Relaxed structures: NiAl(110) on BaO(001) (rock salt structure)

The metal film is strained to fit the substrate, and the learned potential PET-MAD placed it. DFT then relaxed the substrate's upper half and the film's two nearest planes, with the rest of the film rigid.

The substrate's slab alone (9 Ba and 9 O atoms), relaxed in r2SCAN+rVV10:
18
Lattice="3.9016 3.9016 0 -3.9016 7.8033 0 0 0 25.9638" pbc="T T F"
Ba -1.952 5.848 5.5
Ba 1.949 5.848 5.5
Ba -1.952 9.75 5.5
O -0.027 3.886 5.596
O 3.875 3.886 5.596
O -0.027 7.787 5.596
Ba 0 0 8.231
O 1.951 1.951 8.231
Ba 0 3.902 8.231
O -1.951 5.852 8.231
O 1.951 5.852 8.231
Ba 0 7.803 8.231
O 0.023 3.908 10.861
O -3.879 7.81 10.861
O 0.023 7.81 10.861
Ba 1.948 1.952 10.954
Ba -1.954 5.853 10.954
Ba 1.948 5.853 10.954

The strained film alone (16 Al and 16 Ni atoms), relaxed in r2SCAN+rVV10:
32
Lattice="3.9016 3.9016 0 -3.9016 7.8033 0 0 0 25.9638" pbc="T T F"
Al 0.734 3.693 12.994
Al 2.685 5.644 12.994
Al -2.192 6.619 12.994
Al -0.241 8.57 12.994
Ni 1.222 1.254 13.175
Ni 3.173 3.205 13.175
Ni -1.705 4.18 13.175
Ni 0.246 6.131 13.175
Al 0.246 0.279 15.118
Al 2.197 2.229 15.118
Ni -0.242 2.717 15.136
Ni 1.709 4.668 15.136
Al -0.729 5.156 15.118
Al 1.221 7.107 15.118
Ni -1.217 7.594 15.136
Ni 0.734 9.545 15.136
Ni 1.222 1.254 17.163
Ni 3.173 3.204 17.163
Al 0.734 3.692 17.163
Ni -1.705 4.18 17.163
Al 2.685 5.643 17.163
Ni 0.246 6.131 17.163
Al -2.192 6.618 17.163
Al -0.242 8.569 17.163
Al 0.246 0.278 19.184
Al 2.197 2.229 19.184
Ni -0.242 2.717 19.184
Ni 1.709 4.668 19.184
Al -0.729 5.155 19.184
Al 1.222 7.106 19.184
Ni -1.217 7.594 19.184
Ni 0.734 9.545 19.184
